Relaxed structures from a DFT study of O on As's site at the antiphase boundary on (110) in AlAs (F-43m)

They can include metastable forms and reference structures, such as a clean host or a free molecule. Learned potentials proposed many of the starting structures, and made any amorphous part.

A guest at one site (Al108As107O, charge +1), relaxed in r2SCAN:
216
Lattice="0 11.3577 0 -12.0466 0 0 0 0 36.3408" pbc="T T T"
Al -2.498 2.742 0.911
Al -6.122 3.037 0.907
Al -10.262 3.407 0.899
As -8.077 4.525 0.89
As -4.112 4.506 0.893
O -11.577 4.814 0.885
Al -2.009 8.716 0.906
Al -10.009 8.757 0.906
Al -6.031 8.753 0.906
As -4.013 10.146 0.89
As -0.001 10.142 0.889
As -8.033 10.194 0.889
Al -11.901 5.748 2.537
Al -8.106 0.299 2.845
As -10.127 1.778 2.824
As -1.901 7.199 2.832
Al -12.034 0.226 2.856
Al -4.071 0.181 2.899
As -6.052 1.643 2.928
Al -7.997 5.924 2.895
Al -3.993 5.91 2.912
As -10.025 7.301 2.884
As -5.995 7.338 2.922
As -2.033 1.605 2.962
As -12.038 4.489 4.685
As -8.074 10.2 4.823
As -0.001 10.174 4.848
Al -10.051 3.081 4.915
Al -6.037 3.084 4.937
Al -2.012 3.116 4.929
As -8.038 4.49 4.87
As -4.029 4.49 4.882
Al -1.957 8.693 4.86
Al -10.057 8.75 4.903
Al -6.048 8.791 4.915
As -3.984 10.115 4.862
As -10.04 1.547 6.869
As -6.02 1.53 6.871
As -2 1.558 6.866
Al -12.043 5.749 6.854
As -10.041 7.223 6.859
As -2.004 7.213 6.853
As -6.039 7.252 6.872
Al -8.04 0.079 6.96
Al -3.997 0.078 6.959
Al -0.001 0.086 6.968
Al -8.03 5.771 6.976
Al -4.032 5.787 6.979
Al 0 4.174 8.885
Al -8.037 9.855 8.948
Al -4.008 9.856 8.949
Al -0.002 9.855 8.949
As -10.042 2.72 9.031
As -6.023 2.707 9.035
As -2.011 2.727 9.03
Al -8.028 4.176 8.953
Al -4.026 4.184 8.953
As -10.045 8.391 9.029
As -6.024 8.406 9.045
As -2.003 8.388 9.021
Al -10.042 1.186 11.007
Al -6.024 1.178 11.01
Al -2.008 1.188 11.006
As 0 5.449 11.004
Al -10.041 6.858 11.001
Al -6.024 6.864 11.012
Al -2.006 6.858 10.999
As -8.036 11.135 11.048
As -4.012 11.134 11.049
As -0.002 11.136 11.048
As -8.03 5.455 11.053
As -4.018 5.456 11.055
As -10.041 2.626 13.009
As -6.024 2.621 13.012
As -2.007 2.626 13.009
Al -0.001 4.045 13.025
As -10.041 8.299 13.006
As -6.024 8.305 13.014
As -2.007 8.299 13.004
Al -8.035 9.72 13.049
Al -4.013 9.719 13.05
Al -0.001 9.719 13.049
Al -8.031 4.04 13.053
Al -4.017 4.04 13.054
Al -10.041 1.204 15.037
Al -6.024 1.201 15.038
Al -2.006 1.204 15.037
As 0 5.461 15.035
Al -10.04 6.881 15.035
Al -6.024 6.883 15.039
Al -2.007 6.881 15.034
As -8.034 11.141 15.048
As -4.014 11.141 15.049
As 0 11.14 15.048
As -8.031 5.463 15.051
As -4.016 5.463 15.051
Al 0 4.044 17.05
As -10.04 2.622 17.054
As -6.023 2.62 17.055
As -2.007 2.622 17.054
Al -8.031 4.042 17.056
Al -4.016 4.043 17.057
As -10.04 8.299 17.053
As -6.024 8.302 17.055
As -2.007 8.298 17.053
Al -8.033 9.722 17.056
Al -4.014 9.721 17.056
Al 0 9.721 17.056
Al -10.04 1.204 19.075
Al -6.023 1.201 19.075
Al -2.007 1.204 19.075
As -8.031 5.462 19.06
As -4.016 5.462 19.06
As 0 5.461 19.06
Al -10.039 6.881 19.075
Al -6.023 6.882 19.075
Al -2.007 6.881 19.075
As -8.032 11.141 19.06
As -4.014 11.141 19.06
As 0 11.141 19.06
As -10.039 2.624 21.1
As -6.023 2.621 21.099
As -2.007 2.624 21.1
Al -8.03 4.04 21.062
Al -4.016 4.04 21.062
Al 0 4.042 21.068
As -10.04 8.3 21.1
As -6.023 8.303 21.098
As -2.007 8.3 21.1
Al -8.032 9.719 21.062
Al -4.014 9.719 21.062
Al 0 9.719 21.062
Al -10.039 1.183 23.106
Al -6.023 1.18 23.105
Al -2.006 1.183 23.107
As -8.03 5.456 23.059
As -4.016 5.456 23.059
As 0 5.453 23.075
Al -10.039 6.86 23.108
Al -6.023 6.863 23.105
Al -2.007 6.86 23.109
As -8.033 11.133 23.061
As -4.013 11.133 23.061
As 0 11.133 23.061
As -10.039 2.719 25.078
As -6.023 2.715 25.075
As -2.007 2.719 25.078
As -10.04 8.393 25.081
As -6.023 8.4 25.075
As -2.005 8.392 25.084
Al -8.029 4.178 25.162
Al -4.016 4.178 25.162
Al 0.001 4.176 25.187
Al -8.034 9.857 25.166
Al -4.012 9.856 25.166
Al 0 9.856 25.167
Al -0.001 0.091 27.148
Al -8.027 5.765 27.147
Al -4.018 5.767 27.146
Al -8.035 0.09 27.151
Al -4.01 0.089 27.15
As -6.022 1.544 27.242
As -10.041 1.553 27.247
As -2.006 1.555 27.249
Al 0.001 5.756 27.191
As -10.038 7.221 27.249
As -6.023 7.23 27.241
As -2.006 7.221 27.253
Al -10.041 3.085 29.211
Al -6.02 3.074 29.204
Al -2.006 3.09 29.211
Al -10.044 8.756 29.207
Al -6.024 8.767 29.198
Al -2.001 8.755 29.214
As -12.045 4.494 29.328
As -8.027 4.483 29.257
As -4.019 4.491 29.259
As -8.037 10.165 29.261
As -4.007 10.163 29.261
As 0 10.167 29.259
Al -12.045 0.22 31.247
As -10.041 1.64 31.222
As -6.016 1.619 31.216
As -1.999 1.648 31.227
Al -8.031 5.904 31.24
Al -4.024 5.919 31.239
As -10.041 7.318 31.229
As -6.035 7.337 31.217
As -2.001 7.314 31.238
Al -8.038 0.217 31.252
Al -3.997 0.208 31.256
Al -12.044 5.9 31.347
Al -10.051 3.063 33.228
Al -6.035 3.062 33.207
Al -2.01 3.096 33.218
As -8.036 4.482 33.242
As -4.027 4.482 33.232
Al -10.052 8.73 33.24
Al -6.042 8.764 33.23
Al -1.957 8.673 33.285
As -3.984 10.109 33.253
As -8.066 10.188 33.285
As 0.001 10.163 33.265
As -12.038 4.49 33.42
Al -4.071 0.181 35.222
As -6.051 1.646 35.229
As -2.033 1.611 35.199
Al -7.993 5.921 35.223
Al -3.992 5.904 35.211
As -5.991 7.337 35.237
Al -12.035 0.224 35.261
Al -8.102 0.294 35.27
As -10.127 1.776 35.323
As -1.901 7.198 35.325
As -10.018 7.305 35.271
Al -11.897 5.752 35.577

A guest at one site (Al108As107O, charge +1), relaxed in r2SCAN:
216
Lattice="0 11.3577 0 -12.0466 0 0 0 0 36.3408" pbc="T T T"
Al -10.039 3.057 0.912
Al -6.023 3.058 0.907
Al -2.009 3.058 0.907
As -8.032 4.477 0.894
As -4.016 4.478 0.894
As 0 4.477 0.894
Al -10.039 8.737 0.907
Al -6.025 8.737 0.908
Al -2.007 8.737 0.907
As -8.032 10.157 0.895
As -4.016 10.155 0.893
As 0 10.157 0.895
Al -8.032 0.221 2.897
Al -4.016 0.219 2.893
Al 0 0.22 2.896
As -10.039 1.639 2.943
As -6.023 1.637 2.931
As -2.009 1.637 2.931
Al -8.033 5.898 2.895
Al -4.016 5.901 2.893
Al 0.001 5.898 2.895
As -10.039 7.317 2.933
As -6.026 7.317 2.934
As -2.006 7.316 2.933
Al -6.023 3.078 4.935
Al -2.009 3.078 4.935
As -8.032 4.482 4.895
As -4.016 4.486 4.892
As 0 4.482 4.894
Al -10.039 8.758 4.938
Al -6.026 8.758 4.939
Al -2.006 8.757 4.939
As -8.033 10.167 4.9
As -4.016 10.16 4.891
As 0.001 10.166 4.898
Al -10.039 3.075 4.957
As -10.04 1.548 6.949
As -6.022 1.543 6.905
As -2.011 1.545 6.907
As -10.038 7.22 6.908
As -6.027 7.222 6.911
As -2.004 7.219 6.91
Al -8.031 0.086 7.005
Al -4.017 0.08 6.992
Al -0.002 0.086 7.002
Al -12.044 5.758 6.996
Al -8.032 5.757 6.997
Al -4.017 5.763 6.994
Al -12.044 4.171 8.983
Al -8.032 4.166 8.983
Al -4.019 4.179 8.979
Al -4.015 9.844 8.972
Al -12.043 9.854 8.982
Al -8.037 9.855 8.988
As -10.04 2.716 9.132
As -6.02 2.706 9.074
As -2.01 2.715 9.074
As -10.039 8.39 9.075
As -6.03 8.392 9.078
As -2.004 8.391 9.077
Al -6.013 1.16 11.023
Al -2.006 1.177 11.026
Al -10.041 6.86 11.034
Al -6.043 6.87 11.044
Al -2.001 6.863 11.04
Al -10.041 1.187 11.131
As -8.042 5.443 11.097
As -12.045 5.451 11.094
As -4.024 5.474 11.088
As -12.042 11.133 11.097
As -8.038 11.138 11.104
As -4.001 11.111 11.087
As -6.01 2.615 13.023
As -2.002 2.617 13.035
As -6.056 8.349 13.046
Al -12.034 4.034 13.075
Al -8.029 3.998 13.062
Al -4.003 4.034 13.052
As -10.039 8.293 13.06
As -1.97 8.268 13.082
Al -12.031 9.728 13.085
Al -3.995 9.69 13.075
Al -8.083 9.786 13.129
As -10.048 2.606 13.221
Al -6.046 1.194 15.021
Al -2.046 1.179 15.036
As -8.004 5.492 15.02
Al -5.968 6.92 15.032
As -3.987 5.455 15.056
Al -1.934 6.803 15.085
Al -10.051 6.876 15.075
As -4.047 11.122 15.064
As -0.02 11.155 15.1
As -11.956 5.322 15.155
As -8.137 11.262 15.151
Al -10.186 1.347 15.402
O -10.504 2.288 17.06
As -5.925 2.59 17.059
As -1.961 2.573 17.059
Al -11.821 3.693 17.059
Al -3.915 4.063 17.059
Al -7.528 4.364 17.059
As -10.037 8.313 17.059
As -6.025 8.308 17.059
As -2.006 8.259 17.059
Al -8.028 9.741 17.059
Al -4.007 9.704 17.059
Al -0.032 9.699 17.059
Al -10.186 1.347 18.717
As -11.957 5.322 18.963
Al -1.935 6.803 19.034
Al -10.051 6.876 19.044
As -0.02 11.155 19.019
As -8.137 11.262 18.967
Al -6.046 1.195 19.098
Al -2.045 1.179 19.083
As -8.005 5.492 19.098
As -3.988 5.455 19.063
Al -5.968 6.92 19.086
As -4.046 11.122 19.055
As -10.049 2.606 20.897
Al -12.034 4.034 21.044
As -1.97 8.268 21.037
Al -12.031 9.728 21.033
Al -3.995 9.69 21.044
Al -8.083 9.786 20.99
As -6.01 2.615 21.096
As -2.002 2.617 21.084
Al -8.029 3.999 21.057
Al -4.003 4.035 21.067
As -10.039 8.294 21.058
As -6.056 8.349 21.072
Al -10.041 1.187 22.988
As -8.042 5.444 23.021
As -12.045 5.452 23.025
As -4.024 5.474 23.031
As -12.042 11.134 23.021
As -8.038 11.139 23.014
As -4.001 11.111 23.031
Al -6.013 1.16 23.096
Al -2.007 1.177 23.093
Al -10.041 6.861 23.084
Al -6.043 6.87 23.075
Al -2.001 6.864 23.079
As -10.04 2.717 24.986
As -6.02 2.706 25.044
As -2.01 2.716 25.045
As -10.039 8.391 25.043
As -6.03 8.393 25.04
As -2.004 8.392 25.042
Al -12.044 4.172 25.135
Al -8.032 4.167 25.135
Al -4.019 4.179 25.139
Al -4.014 9.844 25.146
Al -12.043 9.855 25.137
Al -8.037 9.855 25.13
Al -8.032 0.087 27.113
Al -4.017 0.081 27.127
Al -0.002 0.087 27.117
Al -12.044 5.758 27.122
Al -8.032 5.757 27.121
Al -4.017 5.764 27.124
As -10.04 1.549 27.169
As -6.022 1.543 27.213
As -2.011 1.545 27.211
As -10.038 7.22 27.21
As -6.028 7.222 27.208
As -2.004 7.22 27.208
Al -10.039 3.076 29.162
Al -6.023 3.079 29.184
Al -2.009 3.079 29.183
As -8.032 4.482 29.224
As -4.016 4.486 29.227
As 0 4.482 29.224
Al -10.039 8.758 29.18
Al -6.026 8.758 29.18
Al -2.006 8.757 29.18
As -8.033 10.167 29.218
As -4.016 10.16 29.228
As 0.001 10.166 29.221
Al -8.032 0.221 31.221
Al -4.016 0.219 31.226
Al 0 0.221 31.222
As -10.039 1.639 31.175
As -6.023 1.637 31.187
As -2.009 1.637 31.187
Al -8.033 5.898 31.224
Al -4.016 5.901 31.225
Al 0.001 5.898 31.224
As -10.039 7.318 31.185
As -6.026 7.317 31.185
As -2.006 7.317 31.185
Al -10.039 3.057 33.207
Al -6.023 3.058 33.212
Al -2.009 3.058 33.212
As -8.032 4.477 33.224
As -4.016 4.478 33.225
As 0 4.477 33.224
Al -10.039 8.737 33.211
Al -6.025 8.737 33.211
Al -2.007 8.737 33.211
As -8.032 10.158 33.223
As -4.016 10.155 33.225
As 0 10.157 33.224
Al -8.032 0.219 35.23
Al -4.016 0.218 35.23
Al 0 0.219 35.23
As -10.039 1.641 35.23
As -6.024 1.639 35.23
As -2.009 1.64 35.23
Al -8.032 5.896 35.23
Al -4.016 5.898 35.23
Al 0 5.896 35.23
As -10.039 7.319 35.23
As -6.025 7.318 35.23
As -2.007 7.318 35.23

A guest at one site (Al108As107O, charge +1), relaxed in r2SCAN:
216
Lattice="0 11.3577 0 -12.0466 0 0 0 0 36.3408" pbc="T T T"
Al -10.037 3.1 0.835
Al -6.013 3.088 0.905
Al -2.015 3.088 0.905
As -8.024 4.508 0.887
As -4.014 4.525 0.919
As -0.004 4.508 0.887
Al -10.037 8.758 0.902
Al -6.019 8.755 0.905
Al -2.009 8.755 0.905
As -8.028 10.172 0.907
As -4.014 10.173 0.89
As 0 10.172 0.907
As -10.037 1.614 2.835
Al -8.001 0.223 2.909
Al -4.014 0.228 2.887
Al -0.027 0.223 2.909
As -6.015 1.654 2.922
As -2.013 1.654 2.922
Al -4.014 5.94 2.931
Al -8.016 5.956 2.863
Al -0.012 5.956 2.863
As -10.037 7.351 2.939
As -6.025 7.381 2.968
As -2.003 7.382 2.968
Al -10.037 3.358 4.461
As -7.988 4.514 4.873
As -4.014 4.476 4.905
As -0.04 4.515 4.873
Al -10.037 8.807 4.932
As -4.014 10.188 4.895
Al -6.01 3.041 4.951
Al -2.018 3.041 4.951
Al -6.066 8.839 4.982
Al -1.962 8.839 4.982
As -11.985 10.291 4.995
As -8.09 10.291 4.995
As -6.16 1.506 6.921
As -1.868 1.506 6.921
As -10.038 7.248 6.892
As -6.036 7.236 6.887
As -1.992 7.236 6.887
Al -4.014 0.104 6.987
Al -12.023 5.776 6.994
Al -8.052 5.776 6.994
Al -4.014 5.784 6.988
Al -11.683 0.241 7.133
Al -8.392 0.242 7.133
O -10.038 1.189 7.32
As -10.038 2.464 8.929
Al -12.044 4.086 8.894
Al -8.031 4.086 8.894
Al -4.014 4.182 8.957
As -6.047 8.428 9.034
As -1.981 8.427 9.034
Al -11.993 9.872 8.997
Al -8.082 9.872 8.997
Al -4.014 9.869 8.967
As -6.005 2.7 9.063
As -2.023 2.7 9.063
As -10.037 8.357 9.088
Al -6.017 1.17 11.039
Al -2.012 1.17 11.039
As -12.021 5.378 11.014
As -8.054 5.378 11.014
As -4.014 5.462 11.049
Al -10.037 6.808 11.031
Al -6.049 6.841 10.984
Al -1.979 6.841 10.984
Al -10.038 1.091 11.056
As -8.01 11.1 11.113
As -4.014 11.115 11.077
As -0.019 11.1 11.113
As -10.037 2.603 13.005
As -6.013 2.609 13.03
As -2.015 2.609 13.03
As -6.028 8.25 13.012
As -2.001 8.25 13.012
As -10.037 8.262 13.023
Al -8.025 4.012 13.053
Al -4.014 4.04 13.057
Al -0.004 4.012 13.053
Al -8.024 9.672 13.092
Al -4.014 9.672 13.055
Al -0.005 9.672 13.092
Al -10.037 1.171 15.04
Al -6.016 1.175 15.049
Al -2.013 1.175 15.049
As -12.044 5.434 15.048
As -8.031 5.434 15.048
Al -6.022 6.85 15.05
Al -2.006 6.85 15.05
As -4.014 11.103 15.047
As -4.014 5.438 15.063
Al -10.037 6.852 15.053
As -8.027 11.116 15.065
As -0.001 11.116 15.065
As -10.037 2.597 17.047
As -6.02 2.595 17.058
As -2.008 2.595 17.058
Al -8.028 4.015 17.057
Al -4.014 4.016 17.066
Al 0 4.015 17.056
As -10.037 8.279 17.058
As -6.024 8.278 17.055
As -2.005 8.278 17.055
Al -12.045 9.699 17.071
Al -8.03 9.699 17.071
Al -4.014 9.696 17.062
Al -10.037 1.183 19.075
Al -6.021 1.182 19.081
Al -2.007 1.182 19.081
As -12.045 5.442 19.051
As -8.03 5.442 19.051
As -4.014 5.444 19.058
Al -10.037 6.86 19.077
Al -6.022 6.861 19.077
Al -2.006 6.861 19.077
As -12.045 11.124 19.062
As -8.03 11.124 19.062
As -4.014 11.121 19.056
As -10.038 2.609 21.088
As -6.022 2.609 21.093
As -2.007 2.609 21.093
Al -8.029 4.025 21.057
Al -4.014 4.025 21.062
Al 0.001 4.025 21.057
As -10.037 8.286 21.092
As -6.022 8.286 21.091
As -2.006 8.286 21.091
Al -12.045 9.702 21.064
Al -8.03 9.702 21.064
Al -4.014 9.702 21.06
As -8.03 5.445 23.047
As 0.001 5.445 23.047
As -4.014 11.124 23.048
Al -10.038 1.171 23.098
Al -6.022 1.171 23.101
Al -2.007 1.171 23.101
As -4.014 5.446 23.05
Al -10.038 6.849 23.101
Al -6.022 6.85 23.101
Al -2.006 6.85 23.101
As -12.045 11.124 23.051
As -8.03 11.124 23.051
As -10.038 2.712 25.058
As -6.022 2.712 25.062
As -2.007 2.712 25.062
As -10.038 8.391 25.062
As -6.022 8.391 25.061
As -2.007 8.391 25.061
Al -8.03 4.171 25.152
Al -4.014 4.171 25.156
Al 0.001 4.171 25.152
Al -12.045 9.85 25.156
Al -8.03 9.85 25.156
Al -4.014 9.85 25.154
Al -8.029 0.087 27.135
Al -4.014 0.088 27.133
Al 0.001 0.087 27.135
Al -12.045 5.767 27.131
Al -8.03 5.767 27.131
Al -4.014 5.766 27.135
As -10.038 1.546 27.225
As -6.022 1.547 27.229
As -2.007 1.547 27.229
As -10.038 7.226 27.228
As -6.022 7.225 27.228
As -2.007 7.225 27.228
Al -10.037 3.088 29.18
Al -6.022 3.088 29.187
Al -2.006 3.088 29.187
As -12.045 4.492 29.239
As -8.03 4.492 29.239
As -4.014 4.492 29.244
Al -10.038 8.766 29.187
Al -6.021 8.765 29.187
Al -2.007 8.765 29.187
As -8.029 10.17 29.243
As -4.014 10.17 29.24
As 0.001 10.17 29.243
Al -8.028 0.233 31.23
Al -4.014 0.234 31.226
Al 0 0.233 31.23
As -10.037 1.647 31.188
As -6.022 1.65 31.198
As -2.007 1.65 31.198
Al -8.029 5.914 31.225
Al -4.014 5.912 31.231
Al 0.001 5.914 31.225
As -10.037 7.331 31.2
As -6.021 7.33 31.2
As -2.007 7.33 31.2
Al -10.037 3.077 33.191
Al -6.021 3.075 33.21
Al -2.007 3.075 33.21
As -8.029 4.492 33.229
As -4.014 4.493 33.239
As 0.001 4.492 33.229
Al -10.037 8.758 33.212
Al -6.021 8.755 33.212
Al -2.008 8.755 33.212
As -8.028 10.174 33.24
As -4.014 10.174 33.233
As 0 10.174 33.24
Al -8.021 0.238 35.236
Al -4.014 0.239 35.227
Al -0.007 0.238 35.236
As -10.037 1.65 35.206
As -6.019 1.665 35.239
As -2.01 1.665 35.239
Al -8.028 5.922 35.215
Al -4.014 5.918 35.232
Al -0.001 5.922 35.215
As -10.037 7.339 35.234
As -6.02 7.338 35.236
As -2.008 7.338 35.236

A guest at one site (Al108As107O, charge +1), relaxed in r2SCAN:
216
Lattice="0 11.3577 0 -12.0466 0 0 0 0 36.3408" pbc="T T T"
Al -10.039 2.984 0.891
Al -6.021 2.977 0.932
Al -2.01 2.977 0.932
As -8.03 4.395 0.926
As -4.016 4.405 0.932
As -0.002 4.395 0.926
Al -10.039 8.631 0.927
Al -6.031 8.623 0.941
Al -2.001 8.623 0.941
As -8.028 10.046 0.896
As -4.016 10.043 0.932
As -0.004 10.046 0.896
Al -8.032 0.112 2.881
Al -4.016 0.139 2.908
Al 0.001 0.112 2.881
As -10.039 1.519 2.853
Al -4.016 5.83 2.937
As -6.027 1.55 2.95
As -2.005 1.55 2.95
Al -12.015 5.746 2.977
Al -8.063 5.746 2.977
As -10.039 7.207 2.963
As -6.059 7.207 2.988
As -1.973 7.207 2.988
As -4.016 4.408 4.94
Al -10.039 8.71 4.912
As -12.029 10.142 4.942
As -8.049 10.142 4.942
As -4.016 10.088 4.922
Al -10.039 2.638 5.02
Al -6.03 2.997 4.956
Al -2.002 2.997 4.956
As -11.958 4.272 4.983
As -8.12 4.272 4.983
Al -6.055 8.714 4.95
Al -1.977 8.714 4.95
O -10.039 1.203 6.167
Al -11.572 0.343 6.858
Al -8.506 0.343 6.858
As -6.168 1.477 6.927
As -1.864 1.477 6.927
As -10.039 7.187 6.92
As -6.063 7.189 6.928
As -1.969 7.189 6.928
Al -4.016 0.103 6.961
Al -12.017 5.689 7.012
Al -8.061 5.689 7.012
Al -4.016 5.787 6.98
Al -11.893 10.057 8.867
Al -8.186 10.057 8.867
As -10.04 2.551 8.955
As -6.057 2.778 9.006
As -1.975 2.778 9.006
Al -11.908 4.105 9.045
Al -8.171 4.105 9.045
Al -4.016 4.19 8.965
As -10.039 8.42 9.043
As -6.12 8.552 8.974
As -1.913 8.552 8.974
Al -4.016 9.889 8.956
Al -6.039 1.26 11.004
Al -1.993 1.26 11.004
As -8.025 5.539 11.041
As -0.007 5.539 11.041
As -4.016 5.592 10.99
Al -10.039 6.926 11.037
Al -6.053 6.991 10.968
Al -1.979 6.991 10.968
As -12.022 11.232 11.036
As -8.057 11.232 11.036
As -4.016 11.22 11.021
Al -10.039 1.351 11.053
As -6.017 2.718 12.995
As -2.015 2.718 12.995
Al -4.016 4.154 13.009
As -10.039 8.387 13.017
As -6.025 8.387 13.001
As -2.008 8.387 13.001
Al -8.031 9.805 13.028
Al -4.016 9.802 13.035
Al -0.001 9.805 13.028
As -10.039 2.726 13.077
Al -8.03 4.131 13.058
Al -0.002 4.131 13.058
Al -6.022 1.285 15.021
Al -2.01 1.285 15.021
As -4.016 5.541 15.032
Al -10.039 6.961 15.038
Al -6.021 6.962 15.028
Al -2.011 6.962 15.028
As -8.029 11.22 15.036
As -4.016 11.221 15.035
As -0.003 11.22 15.036
Al -10.039 1.28 15.062
As -8.028 5.547 15.056
As -0.005 5.547 15.056
As -6.023 2.686 17.047
As -2.009 2.686 17.047
Al -4.016 4.108 17.036
As -6.021 8.369 17.049
As -2.011 8.369 17.049
Al -8.029 9.79 17.04
Al -4.016 9.791 17.042
Al -0.003 9.79 17.04
As -10.039 2.688 17.076
Al -8.031 4.108 17.052
Al -0.001 4.108 17.052
As -10.039 8.371 17.054
As -4.016 5.514 19.048
Al -10.039 1.254 19.079
Al -6.024 1.256 19.062
Al -2.008 1.256 19.062
As -8.031 5.517 19.059
As -0.001 5.517 19.059
Al -10.039 6.936 19.066
Al -6.022 6.935 19.063
Al -2.01 6.935 19.063
As -8.031 11.193 19.054
As -4.016 11.195 19.053
As -0.001 11.193 19.054
Al -4.016 4.079 21.047
Al -8.03 9.757 21.049
Al -4.016 9.759 21.049
Al -0.002 9.757 21.049
As -10.039 2.663 21.104
As -6.024 2.661 21.093
As -2.008 2.661 21.093
Al -8.031 4.08 21.053
Al -0.001 4.08 21.053
As -10.039 8.341 21.096
As -6.023 8.339 21.093
As -2.01 8.339 21.093
Al -10.039 1.204 23.098
Al -6.024 1.205 23.092
Al -2.008 1.205 23.092
As -8.031 5.479 23.06
As -4.016 5.477 23.055
As -0.001 5.479 23.06
Al -10.039 6.884 23.095
Al -6.023 6.884 23.093
Al -2.009 6.884 23.093
As -8.031 11.155 23.056
As -4.016 11.156 23.057
As -0.001 11.156 23.056
As -10.039 2.719 25.074
As -6.024 2.719 25.073
As -2.008 2.719 25.073
As -10.039 8.399 25.074
As -6.023 8.398 25.074
As -2.009 8.398 25.074
Al -8.031 4.178 25.154
Al -4.016 4.179 25.151
Al -0.001 4.178 25.154
Al -8.031 9.858 25.152
Al -4.016 9.858 25.153
Al -0.001 9.858 25.152
Al -8.031 0.069 27.147
Al -4.016 0.069 27.149
Al 0 0.069 27.147
Al -8.031 5.748 27.15
Al -4.016 5.747 27.148
Al -0.001 5.748 27.15
As -10.039 1.529 27.227
As -6.024 1.529 27.228
As -2.008 1.529 27.228
As -10.039 7.206 27.228
As -6.023 7.207 27.228
As -2.009 7.207 27.228
Al -10.039 3.045 29.203
Al -6.024 3.043 29.208
Al -2.008 3.043 29.208
As -4.016 4.45 29.244
As -8.031 4.45 29.246
As -0.001 4.45 29.246
Al -10.039 8.72 29.207
Al -6.023 8.721 29.208
Al -2.009 8.721 29.208
As -8.031 10.126 29.241
As -4.016 10.128 29.245
As -0.001 10.126 29.241
Al -8.031 0.169 31.245
Al -0.001 0.169 31.245
As -10.039 1.586 31.198
As -6.024 1.586 31.207
As -2.008 1.586 31.207
As -10.039 7.264 31.208
As -6.023 7.265 31.209
As -2.009 7.265 31.209
Al -4.016 0.169 31.252
Al -8.03 5.847 31.255
Al -4.016 5.846 31.253
Al -0.002 5.847 31.255
Al -10.039 2.992 33.224
Al -6.023 2.988 33.239
Al -2.009 2.988 33.239
As -4.016 4.407 33.248
Al -10.039 8.673 33.234
Al -6.023 8.672 33.237
Al -2.009 8.673 33.237
As -8.03 10.091 33.24
As -4.016 10.092 33.25
As -0.001 10.091 33.24
As -8.03 4.409 33.252
As -0.002 4.409 33.252
Al -8.03 0.139 35.249
Al -0.002 0.139 35.249
As -10.039 1.559 35.23
As -10.039 7.235 35.244
As -6.02 7.236 35.249
As -2.011 7.236 35.249
Al -4.016 0.128 35.269
As -6.02 1.559 35.257
As -2.012 1.559 35.257
Al -8.029 5.821 35.26
Al -4.016 5.815 35.256
Al -0.003 5.821 35.26
